Relaxed structures: Fm-3m Li2O(111) on R-3m Ba3V2O8(01-15)

7 cells of Li2O(111) on 1 of Ba3V2O8(01-15), with [1-21] along [2-1-10]; the film is strained by +2.9% and −3.3% in the plane and +0.3% along its normal. The learned potential PET-MAD placed the film on the substrate, for up to three pairs of terminations. DFT then relaxed up to 6 Å on each side of the interface, with the rest of the substrate held and the rest of the film rigid, and the same atoms of each slab alone.

The interface (18 Ba, 98 Li, 97 O and 12 V atoms), relaxed in r2SCAN+rVV10:
225
Lattice="5.7508 0 0 -2.8754 10.9198 0 0 0 50.4" pbc="T T F"
O 0.005 1.685 6.651
O 1.44 4.971 6.835
O 4.306 4.975 6.834
O 2.87 9.807 7.187
Ba 2.873 2.95 7.722
V -0.002 5.225 7.676
V 0 0.516 7.817
Ba 2.875 7.049 7.752
Ba 0.002 9.553 7.859
O 0.001 6.923 8.097
O 1.432 0.756 8.771
O 4.321 0.764 8.77
O -0.006 4.279 9.105
O 2.874 5.631 9.884
O -1.469 8.738 9.918
O 1.464 8.743 9.923
O 2.873 2.865 10.424
Ba 0 2.405 10.859
Ba -0.003 6.66 10.942
V 2.875 8.971 10.87
Ba 2.877 0.108 11.105
V 2.875 4.448 11.101
O 2.876 10.573 11.479
O 1.476 4.647 12.07
O 4.274 4.647 12.07
O 2.875 7.875 12.161
O 0 9.305 13.043
O 1.476 1.613 13.133
O 4.274 1.613 13.133
O 0 6.591 13.731
V 2.875 1.847 14.102
Ba 2.875 6.184 14.139
Ba 2.875 10.482 14.22
Ba 0 3.862 14.3
V 0 8.198 14.338
O 2.875 3.454 14.708
O -1.399 8.433 15.306
O 1.399 8.433 15.306
O 2.875 0.741 15.397
O 0 2.171 16.279
O -1.399 5.398 16.369
O 1.399 5.398 16.369
O 2.875 10.376 16.967
V 0 5.633 17.338
Ba 0 9.969 17.375
Ba 2.875 3.348 17.456
Ba 2.875 7.647 17.536
V 0 1.064 17.574
O 0 7.24 17.944
O 1.399 1.299 18.542
O 4.352 1.299 18.542
O 0 4.526 18.633
O 2.875 5.956 19.515
O -1.476 9.184 19.605
O 1.476 9.184 19.605
O 2.862 3.259 20.209
Ba 0.029 2.846 20.588
V 2.875 9.384 20.576
Ba 0.01 7.138 20.715
Ba 2.876 0.488 20.759
V 2.891 4.863 20.819
O -0.002 0.058 21.228
O 1.513 5.097 21.817
O 4.302 5.076 21.762
O 2.854 8.223 21.816
O -0.067 9.495 22.522
O 4.314 2.158 22.732
O 1.469 2.132 22.927
O -0.049 6.884 23.561
V 2.961 2.322 23.765
Ba 2.846 6.697 23.918
Ba 2.797 10.898 23.925
Ba 0.035 4.24 24.007
V -0.049 8.574 23.953
O 3.035 3.89 24.518
O 3.123 1.032 24.816
O 1.412 8.847 24.771
O -1.458 8.855 24.868
Li 3.599 4.166 26.417
Li 3.737 1.064 26.627
Li 1.153 2.602 26.705
Li -1.715 7.662 26.659
Li 1.037 8.957 26.676
Li 1.047 5.901 26.77
Li -1.693 10.366 26.765
O 0.082 4.245 26.889
O 2.939 5.865 27.131
O 0.126 1.103 27.186
O 2.942 2.689 27.408
O 0.109 7.367 27.382
O 3.029 8.967 27.501
O 0.125 10.467 27.485
Li 4.858 2.696 27.802
Li -0.945 5.789 27.778
Li 2.058 4.26 27.975
Li 2.068 7.447 27.993
Li 2.034 10.495 27.987
Li 2.046 1.085 28.063
Li -0.792 8.937 28.143
Li 0.108 1.147 29.283
Li 3.02 2.689 29.305
Li 0.102 4.257 29.319
Li 3.014 5.841 29.299
Li 0.128 7.316 29.3
Li 3.007 8.958 29.371
Li 0.17 10.495 29.381
O 4.938 2.712 29.927
O 2.029 4.274 29.926
O -0.846 5.782 29.925
O 2.051 1.147 29.999
O 2.064 7.356 29.987
O -0.795 8.918 30.041
O 2.069 10.521 30.011
Li 3.988 1.147 30.642
Li 1.102 2.692 30.622
Li 3.967 4.255 30.618
Li 1.11 5.815 30.634
Li -1.767 7.372 30.64
Li 1.097 8.916 30.645
Li -1.772 10.509 30.649
Li 2.083 1.136 31.949
Li 4.959 2.696 31.949
Li 2.083 4.256 31.949
Li -0.792 5.816 31.949
Li 2.083 7.376 31.949
Li -0.792 8.936 31.949
Li 2.083 10.496 31.949
O 4 1.135 32.61
O 1.125 2.696 32.61
O 4 4.255 32.61
O 1.125 5.815 32.61
O -1.751 7.375 32.61
O 1.125 8.935 32.61
O -1.751 10.495 32.61
Li 0.166 1.136 33.272
Li 3.041 2.696 33.272
Li 0.166 4.256 33.272
Li 3.041 5.816 33.272
Li 0.166 7.375 33.272
Li 3.041 8.935 33.272
Li 0.166 10.495 33.272
Li 4 1.136 34.593
Li 1.125 2.696 34.593
Li 4 4.256 34.593
Li 1.125 5.816 34.593
Li -1.751 7.376 34.593
Li 1.125 8.936 34.593
Li -1.751 10.496 34.593
O 0.166 1.135 35.254
O 3.042 2.696 35.254
O 0.166 4.255 35.254
O 3.042 5.815 35.254
O 0.166 7.375 35.254
O 3.042 8.935 35.254
O 0.166 10.495 35.254
Li 2.083 1.136 35.916
Li 4.958 2.696 35.916
Li 2.082 4.256 35.916
Li -0.793 5.816 35.916
Li 2.083 7.375 35.916
Li -0.793 8.935 35.916
Li 2.083 10.495 35.916
Li 0.166 1.136 37.237
Li 3.042 2.696 37.237
Li 0.166 4.256 37.237
Li 3.042 5.816 37.237
Li 0.166 7.376 37.237
Li 3.042 8.936 37.237
Li 0.166 10.496 37.237
O 2.083 1.135 37.899
O 4.958 2.696 37.899
O 2.083 4.255 37.899
O -0.792 5.815 37.899
O 2.083 7.375 37.899
O -0.792 8.935 37.899
O 2.083 10.495 37.899
Li 3.999 1.136 38.56
Li 1.124 2.696 38.56
Li 3.999 4.256 38.56
Li 1.124 5.816 38.56
Li -1.751 7.375 38.56
Li 1.124 8.935 38.56
Li -1.751 10.495 38.56
Li 2.106 1.135 39.864
Li 4.982 2.695 39.864
Li 2.106 4.255 39.864
Li -0.769 5.815 39.864
Li 2.106 7.375 39.864
Li -0.769 8.935 39.864
Li 2.106 10.495 39.864
O 4.03 1.135 40.512
O 1.154 2.695 40.512
O 4.03 4.255 40.512
O 1.154 5.814 40.512
O -1.721 7.375 40.512
O 1.154 8.934 40.512
O -1.721 10.494 40.512
Li 0.198 1.134 41.173
Li 3.074 2.694 41.173
Li 0.198 4.254 41.173
Li 3.074 5.814 41.173
Li 0.198 7.374 41.173
Li 3.074 8.934 41.173
Li 0.198 10.494 41.173
Li 4.056 1.137 42.482
Li 1.181 2.697 42.482
Li 4.056 4.257 42.482
Li 1.181 5.817 42.482
Li -1.695 7.377 42.482
Li 1.181 8.937 42.482
Li -1.695 10.497 42.482
O 0.227 1.137 43.142
O 3.102 2.697 43.142
O 0.227 4.257 43.142
O 3.102 5.817 43.142
O 0.227 7.377 43.142
O 3.102 8.937 43.142
O 0.227 10.497 43.142
Li 2.166 1.135 43.772
Li -0.71 2.695 43.772
Li 2.166 4.255 43.772
Li -0.71 5.815 43.772
Li 2.166 7.375 43.772
Li -0.71 8.935 43.772
Li 2.166 10.495 43.772

The strained slab of Fm-3m Li2O(111) alone (98 Li and 49 O atoms), relaxed in r2SCAN+rVV10:
147
Lattice="5.7508 0 0 -2.8754 10.9198 0 0 0 30.24" pbc="T T F"
Li 3.91 1.126 6.575
Li 1.037 2.686 6.575
Li 3.912 4.246 6.575
Li 1.038 5.806 6.575
Li -1.839 7.366 6.575
Li 1.036 8.926 6.576
Li -1.837 10.486 6.575
O 0.104 1.126 7.205
O 2.978 2.686 7.205
O 0.103 4.246 7.205
O 2.979 5.806 7.204
O 0.103 7.366 7.205
O 2.979 8.926 7.205
O 0.103 10.486 7.205
Li 2.026 1.126 7.873
Li 4.904 2.686 7.871
Li 2.027 4.246 7.872
Li -0.848 5.806 7.871
Li 2.026 7.366 7.87
Li -0.849 8.925 7.872
Li 2.029 10.486 7.871
Li 0.129 1.127 9.187
Li 3.005 2.687 9.185
Li 0.129 4.246 9.185
Li 3.005 5.807 9.186
Li 0.13 7.367 9.186
Li 3.004 8.927 9.186
Li 0.13 10.486 9.185
O 2.053 1.127 9.847
O 4.928 2.687 9.847
O 2.052 4.247 9.846
O -0.823 5.807 9.846
O 2.052 7.367 9.846
O -0.823 8.927 9.847
O 2.052 10.486 9.846
Li 3.973 1.126 10.507
Li 1.099 2.687 10.507
Li 3.975 4.247 10.507
Li 1.099 5.807 10.507
Li -1.776 7.367 10.508
Li 1.098 8.927 10.508
Li -1.776 10.486 10.507
Li 2.079 1.128 11.816
Li 4.955 2.688 11.816
Li 2.079 4.248 11.816
Li -0.796 5.808 11.816
Li 2.079 7.368 11.816
Li -0.796 8.928 11.816
Li 2.079 10.488 11.816
O 3.996 1.128 12.477
O 1.121 2.688 12.477
O 3.996 4.248 12.477
O 1.121 5.808 12.477
O -1.755 7.368 12.477
O 1.121 8.928 12.477
O -1.755 10.488 12.477
Li 0.162 1.128 13.139
Li 3.037 2.688 13.139
Li 0.162 4.248 13.139
Li 3.037 5.808 13.139
Li 0.162 7.368 13.139
Li 3.037 8.928 13.139
Li 0.162 10.488 13.139
Li 3.996 1.128 14.461
Li 1.121 2.688 14.461
Li 3.996 4.248 14.461
Li 1.121 5.808 14.461
Li -1.754 7.368 14.461
Li 1.121 8.928 14.461
Li -1.754 10.488 14.461
O 0.162 1.128 15.122
O 3.038 2.688 15.122
O 0.162 4.248 15.122
O 3.038 5.808 15.122
O 0.162 7.368 15.122
O 3.038 8.928 15.122
O 0.162 10.488 15.122
Li 2.079 1.128 15.784
Li 4.954 2.688 15.784
Li 2.079 4.248 15.784
Li -0.797 5.808 15.784
Li 2.079 7.368 15.784
Li -0.797 8.928 15.784
Li 2.079 10.488 15.784
Li 0.162 1.128 17.105
Li 3.038 2.688 17.105
Li 0.163 4.248 17.105
Li 3.038 5.808 17.105
Li 0.162 7.368 17.105
Li 3.038 8.928 17.105
Li 0.163 10.488 17.105
O 2.079 1.128 17.766
O 4.955 2.688 17.766
O 2.079 4.248 17.766
O -0.796 5.808 17.766
O 2.079 7.368 17.766
O -0.796 8.928 17.766
O 2.079 10.488 17.766
Li 3.995 1.128 18.428
Li 1.12 2.688 18.428
Li 3.996 4.248 18.428
Li 1.12 5.808 18.428
Li -1.755 7.368 18.428
Li 1.12 8.928 18.428
Li -1.755 10.488 18.428
Li 2.102 1.127 19.732
Li 4.978 2.687 19.732
Li 2.102 4.247 19.732
Li -0.773 5.807 19.732
Li 2.102 7.367 19.732
Li -0.773 8.927 19.732
Li 2.102 10.487 19.732
O 4.026 1.127 20.38
O 1.15 2.687 20.38
O 4.026 4.247 20.38
O 1.15 5.807 20.38
O -1.725 7.367 20.38
O 1.15 8.927 20.38
O -1.725 10.487 20.38
Li 0.194 1.126 21.04
Li 3.07 2.686 21.04
Li 0.194 4.246 21.04
Li 3.07 5.806 21.04
Li 0.194 7.366 21.04
Li 3.07 8.926 21.04
Li 0.194 10.486 21.04
Li 4.052 1.129 22.35
Li 1.177 2.689 22.35
Li 4.052 4.249 22.35
Li 1.177 5.809 22.35
Li -1.699 7.369 22.35
Li 1.177 8.929 22.35
Li -1.699 10.489 22.35
O 0.223 1.129 23.01
O 3.098 2.689 23.01
O 0.223 4.249 23.01
O 3.098 5.809 23.01
O 0.223 7.369 23.01
O 3.098 8.929 23.01
O 0.223 10.489 23.01
Li 2.162 1.127 23.64
Li 5.037 2.687 23.64
Li 2.162 4.247 23.64
Li -0.714 5.807 23.64
Li 2.162 7.367 23.64
Li -0.714 8.927 23.64
Li 2.162 10.487 23.64
